Relaxed surfaces of Cu7Ag (Pmmm)

Miller indices refer to the conventional cell with roughly a = 2.7 Å, b = 3.5 Å, c = 10.7 Å. A slab's termination, or an adsorbate's site, needn't be the most stable one. Unless it was free, the lattice is the bulk crystal's, which may come from another functional.

A (001) slab with O2H added as an adsorbate (4 Ag, 28 Cu, 1 H and 2 O atoms), relaxed in RPBE with the first 16 atoms held:
35
Lattice="5.3782 3.6114 0 -5.3782 3.6114 0 0 0 23.7075" pbc="T T F"
Ag 0 0 5.96
Ag -2.689 3.611 5.96
Ag 0 3.611 5.96
Ag 2.689 3.611 5.96
Cu -1.345 1.806 7.516
Cu 1.345 1.806 7.516
Cu -1.345 5.417 7.516
Cu 1.345 5.417 7.516
Cu 0 0 8.796
Cu -2.689 3.611 8.796
Cu 0 3.611 8.796
Cu 2.689 3.611 8.796
Cu -1.345 1.806 10.1
Cu 1.345 1.806 10.1
Cu -1.345 5.417 10.1
Cu 1.345 5.417 10.1
Cu -2.689 3.626 11.386
Cu 0 3.613 11.384
Cu 2.689 3.596 11.389
Cu 5.377 3.61 11.385
Cu -1.343 1.806 12.657
Cu 1.33 1.805 12.71
Cu -1.336 5.417 12.713
Cu 1.346 5.418 12.66
Cu 0 0.005 14.012
Cu -2.692 3.628 13.981
Cu 0.003 3.608 14.006
Cu 2.689 3.598 13.988
Cu -1.378 1.812 15.149
Cu 1.37 5.42 15.159
Cu 1.308 1.806 15.291
Cu -1.291 5.414 15.26
O 1.822 1.89 17.113
O -2.052 5.344 17.208
H 3.539 2.508 17.762

A (001) slab with O2H added as an adsorbate (4 Ag, 28 Cu, 1 H and 2 O atoms), relaxed in RPBE with the first 16 atoms held:
35
Lattice="5.3782 3.6114 0 -5.3782 3.6114 0 0 0 23.7075" pbc="T T F"
Ag 0 0 5.96
Ag -2.689 3.611 5.96
Ag 0 3.611 5.96
Ag 2.689 3.611 5.96
Cu -1.345 1.806 7.516
Cu 1.345 1.806 7.516
Cu -1.345 5.417 7.516
Cu 1.345 5.417 7.516
Cu 0 0 8.796
Cu -2.689 3.611 8.796
Cu 0 3.611 8.796
Cu 2.689 3.611 8.796
Cu -1.345 1.806 10.1
Cu 1.345 1.806 10.1
Cu -1.345 5.417 10.1
Cu 1.345 5.417 10.1
Cu 0 0.019 11.391
Cu -2.691 3.611 11.39
Cu 0 3.597 11.397
Cu 2.691 3.611 11.39
Cu -1.359 1.809 12.71
Cu 1.359 1.809 12.71
Cu -1.347 5.415 12.665
Cu 1.347 5.415 12.665
Cu 0 -0.001 13.964
Cu -2.688 3.614 14.025
Cu 0 3.605 13.998
Cu 2.688 3.614 14.025
Cu -1.325 5.422 15.172
Cu 1.325 5.422 15.172
Cu -1.403 1.81 15.301
Cu 1.403 1.81 15.301
O 0 1.591 16.677
H 0 3.403 17.397
O 0 2.528 17.839

A (110) slab with O2H added as an adsorbate (8 Ag, 56 Cu, 1 H and 2 O atoms), relaxed in RPBE with the first 32 atoms held:
67
Lattice="9.0053 0 0 0 10.8865 0 0 0 20.8706" pbc="T T F"
Ag 4.481 5.443 5.724
Ag 8.984 5.443 5.724
Cu 4.391 0 6.043
Cu 8.894 0 6.043
Cu 2.144 1.296 6.044
Cu 6.647 1.296 6.044
Cu 4.402 2.602 6.029
Cu 8.904 2.602 6.029
Cu 2.164 3.864 5.988
Cu 6.667 3.864 5.988
Cu 2.164 7.022 5.988
Cu 6.667 7.022 5.988
Cu 4.402 8.285 6.029
Cu 8.904 8.285 6.029
Cu 2.144 9.59 6.044
Cu 6.647 9.59 6.044
Cu 2.865 0 8.141
Cu 7.367 0 8.141
Cu 0.614 1.311 8.139
Cu 5.117 1.311 8.139
Cu 2.871 2.627 8.139
Cu 7.374 2.627 8.139
Cu 0.623 3.924 8.096
Cu 5.126 3.924 8.096
Ag 2.905 5.443 8.064
Ag 7.408 5.443 8.064
Cu 0.623 6.963 8.096
Cu 5.126 6.963 8.096
Cu 2.871 8.259 8.139
Cu 7.374 8.259 8.139
Cu 0.614 9.576 8.139
Cu 5.117 9.576 8.139
Cu 5.829 -0.001 10.248
Cu 8.101 1.312 10.215
Cu 5.83 2.628 10.219
Cu 5.831 8.257 10.221
Cu 8.102 9.574 10.215
Cu 1.358 0 10.253
Cu 3.584 1.299 10.257
Cu 1.34 2.618 10.251
Cu 3.563 3.931 10.255
Cu 8.068 3.925 10.259
Ag 1.267 5.442 10.272
Ag 5.784 5.442 10.296
Cu 3.564 6.955 10.257
Cu 8.069 6.961 10.258
Cu 1.342 8.269 10.253
Cu 3.587 9.584 10.253
Cu 8.779 0.001 12.286
Cu 6.583 1.321 12.308
Cu 8.79 2.635 12.323
Cu 4.324 2.658 12.295
Cu 4.328 8.221 12.297
Cu 8.796 8.251 12.321
Cu 6.589 9.562 12.307
Cu 2.007 1.398 12.369
Cu 2.035 3.937 12.364
Cu 6.544 3.882 12.373
Cu 2.036 6.946 12.362
Cu 6.548 7 12.372
Cu 2.02 9.49 12.364
Cu 4.414 10.878 12.37
Ag 8.721 5.441 12.632
Ag 4.245 5.44 12.657
O 2.802 10.874 13.634
O 2.727 10.714 15.179
H 3.214 0.634 15.437

A (110) slab with O2H added as an adsorbate (8 Ag, 56 Cu, 1 H and 2 O atoms), relaxed in RPBE with the first 32 atoms held:
67
Lattice="9.0053 0 0 0 10.8865 0 0 0 20.8706" pbc="T T F"
Ag 4.481 5.443 5.724
Ag 8.984 5.443 5.724
Cu 4.391 0 6.043
Cu 8.894 0 6.043
Cu 2.144 1.296 6.044
Cu 6.647 1.296 6.044
Cu 4.402 2.602 6.029
Cu 8.904 2.602 6.029
Cu 2.164 3.864 5.988
Cu 6.667 3.864 5.988
Cu 2.164 7.022 5.988
Cu 6.667 7.022 5.988
Cu 4.402 8.285 6.029
Cu 8.904 8.285 6.029
Cu 2.144 9.59 6.044
Cu 6.647 9.59 6.044
Cu 2.865 0 8.141
Cu 7.367 0 8.141
Cu 0.614 1.311 8.139
Cu 5.117 1.311 8.139
Cu 2.871 2.627 8.139
Cu 7.374 2.627 8.139
Cu 0.623 3.924 8.096
Cu 5.126 3.924 8.096
Ag 2.905 5.443 8.064
Ag 7.408 5.443 8.064
Cu 0.623 6.963 8.096
Cu 5.126 6.963 8.096
Cu 2.871 8.259 8.139
Cu 7.374 8.259 8.139
Cu 0.614 9.576 8.139
Cu 5.117 9.576 8.139
Cu 1.335 0 10.214
Cu 5.842 0 10.221
Cu 3.587 1.307 10.219
Cu 8.095 1.311 10.22
Cu 5.831 2.621 10.214
Cu 5.832 8.265 10.214
Cu 3.587 9.58 10.219
Cu 8.095 9.576 10.219
Cu 1.35 2.648 10.26
Cu 3.574 3.928 10.294
Cu 8.093 3.922 10.26
Ag 1.316 5.444 10.338
Ag 5.8 5.443 10.299
Cu 3.576 6.96 10.292
Cu 8.094 6.964 10.26
Cu 1.35 8.24 10.258
Cu 4.324 0 12.316
Cu 8.824 0 12.313
Cu 2.067 1.276 12.308
Cu 6.571 1.282 12.313
Cu 4.316 2.561 12.316
Cu 8.796 2.573 12.318
Cu 4.32 8.327 12.316
Cu 8.8 8.312 12.318
Cu 2.067 9.613 12.309
Cu 6.573 9.605 12.313
Cu 6.528 3.817 12.354
Cu 6.533 7.07 12.354
Cu 2.03 3.794 12.487
Cu 2.041 7.097 12.477
Ag 4.318 5.447 12.629
Ag 8.621 5.441 12.588
O 2.03 5.44 13.726
O 2.346 5.376 15.222
H 1.556 5.832 15.57

A (110) slab with O2H added as an adsorbate (8 Ag, 56 Cu, 1 H and 2 O atoms), relaxed in RPBE with the first 32 atoms held:
67
Lattice="9.0053 0 0 0 10.8865 0 0 0 20.8706" pbc="T T F"
Ag 4.481 5.443 5.724
Ag 8.984 5.443 5.724
Cu 4.391 0 6.043
Cu 8.894 0 6.043
Cu 2.144 1.296 6.044
Cu 6.647 1.296 6.044
Cu 4.402 2.602 6.029
Cu 8.904 2.602 6.029
Cu 2.164 3.864 5.988
Cu 6.667 3.864 5.988
Cu 2.164 7.022 5.988
Cu 6.667 7.022 5.988
Cu 4.402 8.285 6.029
Cu 8.904 8.285 6.029
Cu 2.144 9.59 6.044
Cu 6.647 9.59 6.044
Cu 2.865 0 8.141
Cu 7.367 0 8.141
Cu 0.614 1.311 8.139
Cu 5.117 1.311 8.139
Cu 2.871 2.627 8.139
Cu 7.374 2.627 8.139
Cu 0.623 3.924 8.096
Cu 5.126 3.924 8.096
Ag 2.905 5.443 8.064
Ag 7.408 5.443 8.064
Cu 0.623 6.963 8.096
Cu 5.126 6.963 8.096
Cu 2.871 8.259 8.139
Cu 7.374 8.259 8.139
Cu 0.614 9.576 8.139
Cu 5.117 9.576 8.139
Cu 1.342 0.006 10.216
Cu 8.099 1.311 10.216
Cu 1.334 2.629 10.211
Cu 1.325 8.267 10.215
Cu 5.829 8.255 10.218
Cu 3.584 9.578 10.214
Cu 8.088 9.578 10.222
Cu 5.836 10.882 10.213
Cu 3.606 1.336 10.254
Cu 5.835 2.629 10.25
Cu 3.588 3.918 10.295
Cu 8.058 3.923 10.315
Ag 1.293 5.445 10.293
Ag 5.806 5.421 10.344
Cu 3.581 6.952 10.273
Cu 8.077 6.964 10.266
Cu 6.612 1.22 12.271
Cu 2.067 1.292 12.307
Cu 8.839 2.564 12.32
Cu 2.011 3.857 12.34
Cu 4.301 8.313 12.32
Cu 8.8 8.301 12.328
Cu 2.064 9.602 12.306
Cu 6.566 9.579 12.309
Cu 4.322 10.863 12.3
Cu 8.842 10.872 12.313
Cu 4.295 2.553 12.42
Cu 1.994 7.073 12.354
Cu 6.544 7.053 12.357
Cu 6.601 3.819 12.457
Ag 8.729 5.468 12.622
Ag 4.133 5.572 12.619
O 5.434 3.209 13.974
O 4.849 4.386 14.775
H 4.167 3.903 15.283

A (104) slab (6 Ag and 42 Cu atoms), relaxed in r2SCAN:
48
Lattice="3.4791 0 0 0 14.9914 0 0 0 24.0827" pbc="T T F"
Ag 0 3.919 7.136
Cu 1.74 1.699 7.213
Cu 0 14.847 7.364
Cu 1.74 5.89 7.536
Cu 0 11.203 7.535
Cu 1.74 13.009 7.464
Cu 0 7.64 7.578
Cu 1.74 9.413 7.571
Ag 0 1.999 9.104
Cu 1.74 14.911 9.074
Cu 1.74 3.992 9.236
Cu 0 13.071 9.214
Cu 0 5.777 9.293
Cu 1.74 7.605 9.346
Cu 0 9.422 9.339
Cu 1.74 11.237 9.291
Cu 1.74 13.059 11.015
Ag 0 0.108 11.061
Cu 1.74 2.135 11.144
Cu 0 3.936 11.092
Cu 1.74 5.756 11.117
Cu 0 7.586 11.148
Cu 0 11.238 11.117
Cu 1.74 9.41 11.153
Cu 1.74 3.917 12.93
Cu 0 5.742 12.935
Cu 1.74 11.192 12.939
Cu 0 2.089 12.966
Cu 1.74 7.571 12.965
Cu 0 9.391 12.991
Ag 0 13.219 13.021
Cu 1.74 0.268 13.068
Cu 0 3.905 14.744
Cu 1.74 5.722 14.737
Cu 1.74 2.09 14.792
Cu 0 7.551 14.79
Cu 1.74 9.335 14.847
Cu 0 0.256 14.869
Ag 0 11.328 14.978
Cu 1.74 13.407 15.008
Cu 0 2.125 16.548
Cu 1.74 3.914 16.511
Cu 0 5.687 16.504
Cu 1.74 7.437 16.547
Cu 1.74 0.318 16.619
Cu 0 13.471 16.719
Ag 0 9.408 16.947
Cu 1.74 11.628 16.87

A (112) slab (6 Ag and 42 Cu atoms), relaxed in r2SCAN:
48
Lattice="4.3635 0 0 -1.1845 11.4632 0 0 0 26.9363" pbc="T T F"
Cu 0.426 5.811 7.376
Cu 2.601 6.894 7.823
Cu 0.416 8.055 8.28
Ag 1.329 3.532 8.447
Cu 2.599 9.191 8.746
Cu 3.357 4.949 9.133
Cu 0.426 10.343 9.194
Cu 3.803 0.043 9.609
Cu 1.145 6.041 9.66
Cu 1.634 1.22 9.951
Cu 3.307 7.241 10.185
Ag 3.843 2.646 10.26
Cu 1.12 8.409 10.642
Cu 1.711 4.057 11.036
Cu 3.308 9.601 11.11
Cu -0.459 5.228 11.552
Cu 1.138 10.796 11.552
Cu 0.157 0.515 11.949
Cu 1.734 6.42 12.033
Ag 2.372 1.901 12.449
Cu -0.425 7.633 12.543
Cu 0.177 3.281 12.973
Cu 1.771 8.824 13
Cu 2.364 4.439 13.457
Cu -0.4 10.025 13.479
Cu 0.193 5.64 13.936
Cu 1.787 11.183 13.963
Cu 2.389 6.831 14.394
Ag 0.777 1.1 14.487
Cu 0.23 8.044 14.903
Cu 2.991 2.486 14.987
Cu 0.826 3.668 15.384
Cu 2.423 9.236 15.385
Cu 3.019 4.863 15.826
Cu 0.253 10.407 15.901
Cu 0.844 6.055 16.294
Ag 3.669 0.355 16.676
Cu 3.02 7.223 16.751
Cu 1.514 1.781 16.985
Cu 3.709 2.958 17.327
Cu 0.819 8.424 17.277
Cu 1.538 4.121 17.742
Cu 2.97 9.516 17.803
Cu 3.728 5.273 18.19
Ag 0.635 10.932 18.489
Cu 1.548 6.409 18.657
Cu -0.638 7.57 19.113
Cu 1.537 8.653 19.56

A (015) slab (12 Ag and 84 Cu atoms), relaxed in r2SCAN:
96
Lattice="2.6336 0 0 0 40.8107 0 0 0 25.3116" pbc="T T F"
Ag 0 37.943 7.277
Cu 1.317 35.627 7.661
Cu 1.317 15.219 7.759
Cu 0 13.136 7.934
Cu 0 33.529 7.884
Cu 1.317 11.032 8.134
Cu 1.317 31.422 8.099
Cu 0 8.913 8.286
Cu 0 29.308 8.279
Cu 1.317 6.779 8.393
Cu 1.317 27.173 8.391
Cu 1.317 2.486 8.527
Cu 0 4.625 8.483
Cu 1.317 22.867 8.533
Cu 0 25.018 8.489
Ag 0 0.154 8.758
Ag 0 20.538 8.84
Cu 1.317 18.217 9.294
Cu 1.317 38.722 9.425
Cu 0 16.151 9.589
Cu 0 36.552 9.596
Cu 1.317 34.397 9.823
Cu 1.317 13.999 9.891
Cu 0 11.864 10.102
Cu 0 32.257 10.054
Cu 1.317 9.722 10.261
Cu 1.317 30.129 10.253
Cu 0 7.562 10.378
Cu 0 27.971 10.376
Cu 1.317 5.4 10.451
Cu 1.317 25.812 10.454
Ag 0 23.495 10.75
Ag 0 3.079 10.751
Cu 1.317 0.768 11.063
Cu 1.317 21.189 11.086
Cu 0 19.064 11.244
Cu 0 39.497 11.357
Cu 1.317 16.946 11.541
Cu 1.317 37.366 11.566
Cu 0 14.832 11.832
Cu 0 35.234 11.774
Cu 1.317 33.097 12.009
Cu 1.317 12.711 12.078
Cu 0 10.559 12.255
Cu 0 30.974 12.256
Cu 1.317 8.406 12.358
Cu 1.317 28.825 12.355
Ag 0 6.104 12.654
Ag 0 26.522 12.657
Cu 1.317 3.801 12.956
Cu 1.317 24.219 12.954
Cu 0 1.652 13.056
Cu 0 22.067 13.056
Cu 1.317 19.915 13.234
Cu 1.317 40.339 13.303
Cu 0 17.793 13.48
Cu 0 38.202 13.538
Cu 1.317 36.07 13.745
Cu 1.317 15.679 13.771
Cu 0 33.939 13.954
Cu 0 13.562 14.068
Cu 1.317 11.436 14.226
Cu 1.317 31.858 14.249
Ag 0 9.131 14.562
Ag 0 29.546 14.561
Cu 0 4.655 14.935
Cu 1.317 6.814 14.857
Cu 0 25.064 14.934
Cu 1.317 27.226 14.861
Cu 1.317 2.497 15.059
Cu 1.317 22.904 15.051
Cu 0 20.762 15.209
Cu 0 0.369 15.258
Cu 1.317 18.627 15.421
Cu 1.317 39.04 15.488
Cu 0 16.475 15.723
Cu 0 36.885 15.716
Cu 1.317 34.714 15.886
Cu 1.317 14.409 16.018
Ag 0 12.088 16.472
Ag 0 32.472 16.554
Cu 0 7.608 16.822
Cu 1.317 9.759 16.778
Cu 0 28.001 16.829
Cu 1.317 30.14 16.785
Cu 1.317 5.453 16.92
Cu 1.317 25.847 16.919
Cu 0 3.318 17.033
Cu 0 23.712 17.025
Cu 1.317 1.204 17.213
Cu 1.317 21.593 17.177
Cu 0 19.49 17.377
Cu 0 39.908 17.428
Cu 1.317 17.407 17.553
Cu 1.317 37.81 17.651
Ag 0 35.494 18.034

A (111) slab (5 Ag and 35 Cu atoms), relaxed in r2SCAN with the first 15 atoms held:
40
Lattice="4.3635 0 0 1.5895 10.871 0 0 0 24.4008" pbc="T T F"
Cu 2.774 10.06 10.29
Cu 3.366 0.43 10.535
Cu 1.184 1.68 10.781
Cu 3.366 2.894 11.02
Ag 1.184 4.421 11.321
Cu 3.366 5.949 11.621
Cu 1.184 7.163 11.86
Cu 3.366 8.413 12.106
Cu 5.548 9.654 12.351
Cu 1.777 0.024 12.595
Cu 3.958 1.274 12.841
Cu 1.777 2.489 13.08
Ag 3.958 4.016 13.381
Cu 1.777 5.543 13.682
Cu 3.958 6.758 13.921
Ag 4.531 5.341 7.172
Cu 2.193 6.86 7.584
Cu 4.323 8.003 7.827
Cu 2.106 9.247 8.069
Cu 4.274 10.453 8.294
Cu 0.49 0.818 8.526
Cu 2.666 2.042 8.758
Cu 0.478 3.261 8.942
Ag 2.669 4.729 9.045
Cu 4.903 6.299 9.559
Cu 2.744 7.553 9.846
Cu 4.938 8.804 10.087
Cu 1.813 8.015 14.122
Cu 4.021 9.261 14.362
Cu 1.853 10.517 14.597
Cu 2.454 0.921 14.857
Cu 4.655 2.182 15.184
Ag 2.419 3.641 15.686
Cu 4.648 5.131 15.703
Cu 2.492 6.354 15.918
Cu 4.706 7.587 16.136
Cu 2.551 8.812 16.358
Cu 4.755 10.023 16.603
Cu 1.005 0.389 16.809
Cu 3.202 1.535 17.045

A (015) slab (6 Ag and 42 Cu atoms), relaxed in r2SCAN with the first 18 atoms held:
48
Lattice="2.6336 0 0 0 20.4053 0 0 0 24.8939" pbc="T T F"
Ag 0 6.11 10.42
Cu 1.317 3.814 10.837
Cu 0 1.684 10.983
Cu 1.317 19.94 11.16
Cu 0 17.796 11.329
Cu 1.317 15.652 11.498
Cu 0 13.503 11.674
Cu 1.317 11.373 11.82
Ag 0 9.076 12.238
Cu 1.317 6.78 12.656
Cu 0 4.65 12.802
Cu 1.317 2.501 12.979
Cu 0 0.357 13.147
Cu 1.317 18.618 13.316
Cu 0 16.469 13.493
Cu 1.317 14.339 13.639
Ag 0 12.042 14.057
Cu 1.317 9.746 14.474
Cu 1.317 18.237 7.308
Cu 0 16.133 7.401
Cu 1.317 14.006 7.565
Cu 0 11.872 7.736
Cu 1.317 9.741 7.902
Cu 0 7.6 8.076
Cu 1.317 5.481 8.201
Ag 0 3.174 8.582
Cu 1.317 0.86 9.008
Cu 0 19.173 9.16
Cu 1.317 16.986 9.375
Cu 0 14.829 9.527
Cu 1.317 12.686 9.692
Cu 0 10.539 9.87
Cu 1.317 8.411 10.018
Cu 0 7.615 14.608
Cu 1.317 5.468 14.784
Cu 0 3.327 14.949
Cu 1.317 1.174 15.12
Cu 0 19.42 15.299
Cu 1.317 17.25 15.438
Ag 0 14.969 15.95
Cu 1.317 12.664 16.281
Cu 0 10.547 16.413
Cu 1.317 8.407 16.58
Cu 0 6.277 16.743
Cu 1.317 4.149 16.913
Cu 0 2.024 17.077
Cu 1.317 20.324 17.255
Ag 0 18.009 17.597

A (105) slab (14 Ag and 98 Cu atoms), relaxed in r2SCAN:
112
Lattice="3.4791 0 0 0 33.8919 0 0 0 26.0036" pbc="T T F"
Ag 0 3.695 7.111
Cu 1.74 5.518 7.701
Cu 1.74 22.338 7.743
Cu 0 7.213 7.93
Cu 0 24.075 7.909
Cu 1.74 8.946 8.101
Cu 1.74 25.834 8.062
Cu 0 10.71 8.241
Cu 0 27.607 8.203
Cu 1.74 12.501 8.346
Cu 1.74 29.404 8.315
Cu 0 14.334 8.427
Cu 0 31.235 8.403
Cu 1.74 33.065 8.435
Ag 0 1.331 8.542
Cu 1.74 16.184 8.459
Ag 0 18.389 8.591
Cu 1.74 3.34 9.115
Cu 1.74 20.305 9.18
Cu 0 5.15 9.426
Cu 0 22.04 9.414
Cu 1.74 6.966 9.693
Cu 1.74 23.864 9.659
Cu 0 25.667 9.83
Cu 0 8.764 9.873
Cu 1.74 10.559 10
Cu 1.74 27.464 9.961
Cu 0 12.385 10.099
Cu 1.74 14.226 10.138
Cu 0 29.286 10.066
Cu 1.74 31.13 10.114
Ag 0 16.285 10.37
Ag 0 33.198 10.356
Cu 1.74 1.303 10.678
Cu 1.74 18.255 10.687
Cu 0 3.08 10.926
Cu 0 20.025 10.951
Cu 1.74 4.894 11.208
Cu 1.74 21.845 11.227
Cu 0 6.722 11.473
Cu 0 23.654 11.45
Cu 1.74 25.46 11.633
Cu 1.74 8.542 11.675
Cu 0 10.364 11.82
Cu 0 27.276 11.782
Cu 1.74 12.184 11.893
Cu 1.74 29.089 11.862
Ag 0 14.197 12.131
Ag 0 31.101 12.102
Cu 1.74 16.195 12.408
Cu 1.74 33.108 12.381
Cu 0 1.024 12.508
Cu 0 17.984 12.537
Cu 1.74 2.841 12.739
Cu 1.74 19.784 12.749
Cu 0 4.667 13.002
Cu 0 21.613 13.002
Cu 1.74 6.493 13.264
Cu 1.74 23.442 13.254
Cu 0 8.31 13.495
Cu 0 25.242 13.467
Cu 1.74 10.118 13.622
Cu 1.74 27.031 13.596
Ag 0 12.125 13.902
Ag 0 29.029 13.873
Cu 1.74 14.137 14.141
Cu 1.74 31.042 14.11
Cu 0 15.951 14.221
Cu 0 32.862 14.184
Cu 1.74 0.793 14.329
Cu 1.74 17.766 14.371
Cu 0 2.612 14.531
Cu 0 19.572 14.553
Cu 1.74 4.44 14.795
Cu 1.74 21.381 14.776
Cu 0 6.254 15.078
Cu 0 23.201 15.052
Cu 1.74 8.031 15.325
Cu 1.74 24.971 15.316
Ag 0 10.028 15.647
Ag 0 26.941 15.634
Cu 1.74 12.096 15.89
Cu 0 13.94 15.938
Cu 1.74 29 15.866
Cu 0 30.841 15.904
Cu 1.74 15.762 16.043
Cu 1.74 32.667 16.003
Cu 0 0.57 16.131
Cu 0 17.56 16.173
Cu 1.74 2.368 16.311
Cu 1.74 19.362 16.345
Cu 0 4.184 16.578
Cu 0 21.186 16.59
Cu 1.74 22.921 16.824
Cu 1.74 5.995 16.889
Ag 0 24.838 17.412
Ag 0 8.003 17.462
Cu 1.74 27.042 17.544
Cu 1.74 10.162 17.569
Cu 0 11.992 17.601
Cu 0 28.892 17.577
Cu 1.74 13.822 17.688
Cu 1.74 30.725 17.657
Cu 0 15.619 17.8
Cu 0 32.517 17.763
Cu 1.74 0.388 17.902
Cu 1.74 17.392 17.941
Cu 0 2.121 18.073
Cu 0 19.151 18.095
Cu 1.74 3.817 18.303
Cu 1.74 20.888 18.261
Ag 0 5.64 18.893

A (223) slab (11 Ag and 77 Cu atoms), relaxed in r2SCAN with the first 35 atoms held:
88
Lattice="4.3635 0 0 0.405 22.2431 0 0 0 26.6084" pbc="T T F"
Cu 1.777 4.824 11.228
Cu 2.774 19.864 11.29
Cu 3.366 12.662 11.353
Cu 3.958 6.011 11.578
Cu 0.592 21.077 11.648
Ag 1.184 14.155 11.794
Cu 1.777 7.233 11.939
Cu 2.369 0.056 12.009
Cu 3.366 15.648 12.235
Cu 3.958 8.445 12.297
Cu 0.187 1.243 12.36
Cu 1.184 16.835 12.585
Cu 1.777 9.658 12.655
Ag 2.369 2.736 12.801
Cu 3.366 18.057 12.946
Cu 3.958 10.88 13.016
Cu 0.187 4.229 13.242
Cu 1.184 19.27 13.304
Cu 1.777 12.067 13.367
Cu 2.369 5.416 13.592
Cu 3.366 20.482 13.662
Ag 3.958 13.56 13.808
Cu 0.187 6.638 13.953
Cu 1.184 21.704 14.023
Cu 1.777 15.053 14.249
Cu 2.369 7.851 14.311
Cu 2.961 0.648 14.374
Cu 3.958 16.24 14.599
Cu 0.187 9.064 14.669
Ag 0.779 2.141 14.815
Cu 2.369 10.285 15.03
Cu 1.777 17.462 14.96
Cu 2.961 3.634 15.255
Cu 3.958 18.675 15.318
Cu 4.551 11.473 15.381
Cu 0.447 6.13 7.369
Cu 2.623 7.251 7.691
Ag 4.517 15.475 7.746
Cu 0.437 8.462 8.023
Cu 2.187 16.941 8.301
Cu 2.617 9.641 8.378
Ag 1.358 3.984 8.69
Cu 0.444 10.834 8.727
Cu 4.319 18.055 8.654
Cu 2.105 19.271 9.012
Cu 2.635 12.035 9.051
Cu 3.391 5.447 9.213
Cu 0.462 13.237 9.329
Cu 4.277 20.453 9.347
Cu 1.176 6.595 9.609
Ag 2.662 14.688 9.562
Cu 2.091 21.665 9.691
Cu 3.871 0.623 10.032
Cu 3.331 7.836 9.992
Cu 0.534 16.19 10.217
Cu 1.693 1.816 10.327
Cu 1.14 9.041 10.337
Ag 3.901 3.28 10.599
Cu 2.74 17.409 10.619
Cu 3.325 10.256 10.691
Cu 1.158 11.492 11.028
Cu 0.572 18.633 10.974
Cu 0.797 4.811 15.571
Cu 1.813 19.916 15.625
Cu 2.994 6.04 15.916
Ag 2.435 13.01 16.014
Cu 4.016 21.162 15.995
Cu 0.817 7.253 16.272
Cu 0.284 14.471 16.278
Cu 1.452 0.145 16.433
Cu 2.992 8.454 16.617
Cu 2.479 15.66 16.574
Cu 0.314 16.865 16.914
Cu 0.785 9.694 16.999
Ag 3.58 1.553 17.053
Cu 1.452 3.037 17.219
Cu 2.516 18.063 17.255
Cu 2.936 10.839 17.4
Cu 3.663 4.235 17.541
Cu 0.361 19.251 17.591
Cu 1.5 5.437 17.874
Ag 0.609 12.302 17.919
Cu 2.564 20.466 17.894
Cu 3.696 6.632 18.227
Cu 0.397 21.587 18.229
Cu 1.518 7.812 18.584
Cu 3.698 9.024 18.915
Cu 1.512 10.147 19.24

A (013) slab (5 Ag and 35 Cu atoms), relaxed in r2SCAN with the first 14 atoms held:
40
Lattice="2.6336 0 0 0 14.9234 0 0 0 26.4744" pbc="T T F"
Cu 1.317 13.441 11.085
Cu 0 0.619 11.462
Cu 1.317 2.746 11.814
Cu 0 4.867 12.173
Cu 1.317 6.987 12.532
Cu 0 9.114 12.884
Cu 1.317 11.216 13.262
Ag 0 13.545 13.417
Cu 1.317 0.951 13.571
Cu 0 3.052 13.949
Cu 1.317 5.179 14.301
Cu 0 7.3 14.66
Cu 1.317 9.42 15.019
Cu 0 11.548 15.371
Cu 0 0.053 7.338
Cu 1.317 2.131 7.61
Cu 0 4.219 7.963
Cu 1.317 6.304 8.3
Ag 0 8.645 8.412
Cu 1.317 10.956 8.645
Cu 0 13.056 8.94
Cu 1.317 0.268 9.357
Cu 0 2.415 9.709
Cu 1.317 4.548 10.061
Cu 0 6.683 10.397
Cu 1.317 8.787 10.762
Ag 0 11.119 10.946
Cu 1.317 13.64 15.749
Ag 0 1.058 15.874
Cu 1.317 3.386 16.069
Cu 0 5.487 16.436
Cu 1.317 7.624 16.766
Cu 0 9.782 17.115
Cu 1.317 11.902 17.546
Cu 0 14.027 17.819
Cu 1.317 1.195 18.181
Ag 0 3.507 18.415
Cu 1.317 5.851 18.527
Cu 0 7.926 18.866
Cu 1.317 9.994 19.141

A (012) slab (4 Ag and 28 Cu atoms), relaxed in r2SCAN:
32
Lattice="2.6336 0 0 0 12.7352 0 0 0 25.9158" pbc="T T F"
Cu 0 5.843 7.38
Cu 1.317 1.766 7.973
Cu 1.317 7.819 7.992
Ag 0 10.096 8.479
Cu 0 3.728 8.637
Cu 1.317 12.332 9.099
Cu 1.317 5.717 9.427
Cu 0 1.581 10.022
Cu 0 7.775 10.111
Cu 1.317 3.625 10.813
Cu 1.317 9.79 10.797
Ag 0 12.033 11.436
Cu 0 5.662 11.545
Cu 1.317 1.534 12.166
Cu 1.317 7.71 12.242
Cu 0 9.755 12.946
Cu 0 3.552 12.969
Cu 1.317 5.596 13.674
Cu 1.317 11.773 13.75
Cu 0 7.645 14.371
Ag 0 1.273 14.48
Cu 1.317 3.517 15.119
Cu 1.317 9.681 15.103
Cu 0 5.532 15.805
Cu 0 11.726 15.894
Cu 1.317 7.589 16.489
Cu 1.317 0.975 16.817
Cu 0 9.578 17.279
Ag 0 3.21 17.437
Cu 1.317 5.487 17.924
Cu 1.317 11.54 17.943
Cu 0 7.464 18.536

A (010) slab (3 Ag and 21 Cu atoms), relaxed in r2SCAN with the first 8 atoms held:
24
Lattice="2.6336 0 0 0 10.6662 0 0 0 23.0978" pbc="T T F"
Cu 0 0 10.679
Cu 0 2.539 10.679
Ag 0 5.333 10.679
Cu 0 8.128 10.679
Cu 1.317 1.265 12.419
Cu 1.317 3.777 12.419
Cu 1.317 6.89 12.419
Cu 1.317 9.402 12.419
Ag 0 5.333 7.143
Cu 0 0 7.267
Cu 0 2.535 7.262
Cu 0 8.131 7.262
Cu 1.317 1.271 8.938
Cu 1.317 3.81 8.912
Cu 1.317 6.856 8.912
Cu 1.317 9.395 8.938
Cu 0 0 14.16
Cu 0 2.547 14.168
Ag 0 5.333 14.201
Cu 0 8.119 14.168
Cu 1.317 1.26 15.838
Cu 1.317 9.406 15.838
Cu 1.317 3.753 15.876
Cu 1.317 6.913 15.876
